Relaxed surfaces of TcW5As12 (P-1)

Miller indices refer to the conventional cell with roughly a = 7.0 Å, b = 10.0 Å, c = 9.1 Å, alpha = 90.0°, beta = 95.9°, gamma = 76.0°. A slab's termination, or an adsorbate's site, needn't be the most stable one. Unless it was free, the lattice is the bulk crystal's, which may come from another functional.

A (001) slab (24 As, 2 Tc and 10 W atoms), relaxed in RPBE with the first 18 atoms held:
36
Lattice="7.0323 0 0 -2.429 9.8175 0 0 0 22.0862" pbc="T T F"
W 4.812 2.948 9.222
W 4.052 6.173 9.232
Tc 3.21 9.488 9.188
As 3.431 0.835 9.843
As 1.821 7.397 9.849
As 2.581 4.112 9.867
As 0.158 1.782 10.113
As -1.451 8.302 10.129
As -0.653 5.055 10.152
As 5.146 3.004 11.938
As 3.555 9.557 11.94
As 4.338 6.281 11.952
As 2.701 0.656 12.223
As 1.885 3.929 12.236
As 1.085 7.226 12.222
W 0.453 1.833 12.85
W -0.355 5.131 12.855
W -1.165 8.395 12.861
As 6.205 1.508 7.333
As 5.396 4.8 7.285
As 4.58 8.098 7.35
As 2.72 2.388 7.529
As 1.935 5.687 7.496
As 1.097 8.974 7.526
W 0.527 3.606 8.38
W -0.261 6.881 8.384
Tc 1.338 0.324 8.457
W 4.772 1.174 13.687
W 3.968 4.446 13.699
W 3.153 7.729 13.699
As 2.568 2.364 14.589
As 1.755 5.646 14.591
As 0.944 8.914 14.583
As 6.139 3.244 14.782
As 5.329 6.526 14.794
As 4.537 9.801 14.776

A (001) slab (24 As, 2 Tc and 10 W atoms), relaxed in RPBE with the first 18 atoms held:
36
Lattice="7.0323 0 0 -2.429 9.8175 0 0 0 22.0862" pbc="T T F"
As 5.396 4.8 6.035
As 6.205 1.508 6.083
As 4.58 8.098 6.1
As 1.935 5.687 6.246
As 2.72 2.388 6.279
As 1.097 8.974 6.276
W 0.527 3.606 7.13
W -0.261 6.881 7.134
Tc 1.338 0.324 7.207
Tc 3.21 9.488 7.938
W 4.812 2.948 7.972
W 4.052 6.173 7.982
As 3.431 0.835 8.593
As 2.581 4.112 8.617
As 1.821 7.397 8.599
As 0.158 1.782 8.863
As -0.653 5.055 8.902
As -1.451 8.302 8.879
As 5.118 2.998 10.616
As 4.302 6.271 10.626
As 3.509 9.546 10.602
As 2.631 0.642 11.022
As 1.826 3.922 11.041
As 1.013 7.2 11.028
W 0.388 1.82 11.585
W -0.425 5.103 11.601
W -1.242 8.382 11.589
W 4.738 1.164 12.394
W 3.937 4.438 12.414
W 3.117 7.722 12.407
As 2.539 2.355 13.332
As 1.727 5.638 13.341
As 0.907 8.906 13.32
As 6.079 3.223 13.514
As 5.265 6.515 13.52
As 4.473 9.787 13.498

A (001) slab (24 As, 2 Tc and 10 W atoms), relaxed in RPBE with the first 18 atoms held:
36
Lattice="7.0323 0 0 -2.429 9.8175 0 0 0 22.0862" pbc="T T F"
As 5.329 6.526 6.042
As 6.139 3.244 6.054
As 4.537 9.801 6.06
As 2.568 2.364 6.247
As 1.755 5.646 6.246
As 0.944 8.914 6.253
W 4.772 1.174 7.149
W 3.968 4.446 7.138
W 3.153 7.729 7.137
W 0.453 1.833 7.987
W -0.355 5.131 7.981
W -1.165 8.395 7.975
As 2.701 0.656 8.613
As 1.885 3.929 8.6
As 1.085 7.226 8.614
As 5.146 3.004 8.898
As 4.338 6.281 8.884
As 3.555 9.557 8.897
As 0.19 1.782 10.65
As -0.621 5.057 10.647
As -1.434 8.321 10.641
As 3.495 0.852 11.048
As 2.67 4.125 11.023
As 1.87 7.418 11.047
W 4.917 2.942 11.594
W 4.107 6.224 11.59
Tc 3.29 9.498 11.563
Tc 1.386 0.334 12.344
W 0.581 3.605 12.426
W -0.237 6.904 12.426
As 2.769 2.392 13.311
As 1.958 5.7 13.349
As 1.137 8.989 13.304
As 6.291 1.502 13.468
As 5.459 4.817 13.521
As 4.638 8.137 13.461

A (001) slab with H added as an adsorbate (24 As, 1 H, 2 Tc and 10 W atoms), relaxed in RPBE with the first 18 atoms held:
37
Lattice="7.0323 0 0 -2.429 9.8175 0 0 0 22.0862" pbc="T T F"
As 5.329 6.526 6.042
As 6.139 3.244 6.054
As 4.537 9.801 6.06
As 2.568 2.364 6.247
As 1.755 5.646 6.246
As 0.944 8.914 6.253
W 4.772 1.174 7.149
W 3.968 4.446 7.138
W 3.153 7.729 7.137
W 0.453 1.833 7.987
W -0.355 5.131 7.981
W -1.165 8.395 7.975
As 2.701 0.656 8.613
As 1.885 3.929 8.6
As 1.085 7.226 8.614
As 5.146 3.004 8.898
As 4.338 6.281 8.884
As 3.555 9.557 8.897
As 0.202 1.784 10.648
As -0.635 5.043 10.658
As -1.433 8.336 10.662
As 2.667 4.133 11.034
As 3.492 0.855 11.051
As 1.884 7.426 11.078
Tc 3.3 9.533 11.527
W 4.923 2.948 11.58
W 4.138 6.212 11.582
Tc 1.388 0.348 12.36
W 0.579 3.598 12.445
W -0.198 6.924 12.495
As 2.773 2.392 13.329
As 2.006 5.653 13.342
As 1.166 9.054 13.325
As 6.293 1.508 13.476
As 5.452 4.797 13.53
As 4.579 8.148 13.452
H -0.226 7.057 14.224

A (001) slab with H added as an adsorbate (24 As, 1 H, 2 Tc and 10 W atoms), relaxed in RPBE with the first 18 atoms held:
37
Lattice="7.0323 0 0 -2.429 9.8175 0 0 0 22.0862" pbc="T T F"
As 5.396 4.8 6.035
As 6.205 1.508 6.083
As 4.58 8.098 6.1
As 1.935 5.687 6.246
As 2.72 2.388 6.279
As 1.097 8.974 6.276
W 0.527 3.606 7.13
W -0.261 6.881 7.134
Tc 1.338 0.324 7.207
Tc 3.21 9.488 7.938
W 4.812 2.948 7.972
W 4.052 6.173 7.982
As 3.431 0.835 8.593
As 2.581 4.112 8.617
As 1.821 7.397 8.599
As 0.158 1.782 8.863
As -0.653 5.055 8.902
As -1.451 8.302 8.879
As 5.1 2.99 10.621
As 4.313 6.263 10.647
As 3.512 9.559 10.624
As 2.621 0.63 11.04
As 1.821 3.916 11.041
As 0.999 7.199 11.068
W 0.378 1.814 11.573
W -0.435 5.093 11.567
W -1.274 8.378 11.576
W 4.727 1.168 12.413
W 3.93 4.433 12.436
W 3.069 7.699 12.499
As 1.69 5.556 13.338
As 0.851 8.954 13.342
As 2.535 2.353 13.357
As 6.055 3.214 13.523
As 5.308 6.489 13.517
As 4.472 9.81 13.503
H 3.022 7.643 14.227

A (001) slab with H added as an adsorbate (24 As, 1 H, 2 Tc and 10 W atoms), relaxed in RPBE with the first 18 atoms held:
37
Lattice="7.0323 0 0 -2.429 9.8175 0 0 0 22.0862" pbc="T T F"
As 5.396 4.8 6.035
As 6.205 1.508 6.083
As 4.58 8.098 6.1
As 1.935 5.687 6.246
As 2.72 2.388 6.279
As 1.097 8.974 6.276
W 0.527 3.606 7.13
W -0.261 6.881 7.134
Tc 1.338 0.324 7.207
Tc 3.21 9.488 7.938
W 4.812 2.948 7.972
W 4.052 6.173 7.982
As 3.431 0.835 8.593
As 2.581 4.112 8.617
As 1.821 7.397 8.599
As 0.158 1.782 8.863
As -0.653 5.055 8.902
As -1.451 8.302 8.879
As 5.142 2.952 10.579
As 3.523 9.586 10.565
As 4.27 6.285 10.678
As 2.625 0.656 10.99
As 1.851 3.942 11.103
As 0.993 7.184 11.108
W 0.385 1.827 11.559
W -0.47 5.011 11.577
W -1.272 8.45 11.574
W 4.728 1.169 12.366
W 3.998 4.376 12.478
W 3.14 7.802 12.464
H 0.671 5.247 12.83
As 2.55 2.37 13.307
As 0.91 8.917 13.286
As 6.889 0.019 13.503
As 6.094 3.165 13.531
As -1.447 6.586 13.575
As 3.189 6.01 14.252

A (001) slab with OH added as an adsorbate (24 As, 1 H, 1 O, 2 Tc and 10 W atoms), relaxed in RPBE with the first 18 atoms held:
38
Lattice="7.0323 0 0 -2.429 9.8175 0 0 0 22.0862" pbc="T T F"
As 5.329 6.526 6.042
As 6.139 3.244 6.054
As 4.537 9.801 6.06
As 2.568 2.364 6.247
As 1.755 5.646 6.246
As 0.944 8.914 6.253
W 4.772 1.174 7.149
W 3.968 4.446 7.138
W 3.153 7.729 7.137
W 0.453 1.833 7.987
W -0.355 5.131 7.981
W -1.165 8.395 7.975
As 2.701 0.656 8.613
As 1.885 3.929 8.6
As 1.085 7.226 8.614
As 5.146 3.004 8.898
As 4.338 6.281 8.884
As 3.555 9.557 8.897
As 0.186 1.783 10.638
As -0.62 5.041 10.677
As -1.406 8.332 10.697
As 3.457 0.861 11.041
As 2.665 4.129 11.02
As 1.833 7.409 11.092
Tc 3.268 9.552 11.509
W 4.907 2.931 11.572
W 4.15 6.203 11.575
Tc 1.352 0.382 12.365
W 0.584 3.59 12.447
W -0.224 6.905 12.623
As 2.756 2.397 13.334
As 2.079 5.652 13.336
As 1.195 9.099 13.293
As 4.427 8.192 13.414
As 6.241 1.499 13.471
As 5.381 4.68 13.507
O -0.34 7.013 14.634
H 0.48 6.895 15.145

A (001) slab with OH added as an adsorbate (24 As, 1 H, 1 O, 2 Tc and 10 W atoms), relaxed in RPBE with the first 18 atoms held:
38
Lattice="7.0323 0 0 -2.429 9.8175 0 0 0 22.0862" pbc="T T F"
As 5.396 4.8 6.035
As 6.205 1.508 6.083
As 4.58 8.098 6.1
As 1.935 5.687 6.246
As 2.72 2.388 6.279
As 1.097 8.974 6.276
W 0.527 3.606 7.13
W -0.261 6.881 7.134
Tc 1.338 0.324 7.207
Tc 3.21 9.488 7.938
W 4.812 2.948 7.972
W 4.052 6.173 7.982
As 3.431 0.835 8.593
As 2.581 4.112 8.617
As 1.821 7.397 8.599
As 0.158 1.782 8.863
As -0.653 5.055 8.902
As -1.451 8.302 8.879
As 5.109 2.989 10.615
As 3.504 9.558 10.643
As 4.314 6.27 10.665
As 2.613 0.628 11.029
As 1.849 3.914 11.023
As 1.04 7.213 11.087
W -0.41 5.083 11.541
W 0.385 1.835 11.557
W -1.303 8.368 11.573
W 4.716 1.176 12.412
W 3.949 4.432 12.439
W 3.074 7.703 12.66
As 1.638 5.513 13.319
As 0.77 8.962 13.335
As 2.543 2.361 13.351
As 6.961 0.098 13.478
As 6.066 3.213 13.519
As 5.438 6.435 13.495
O 3.154 7.72 14.654
H 2.392 7.392 15.163
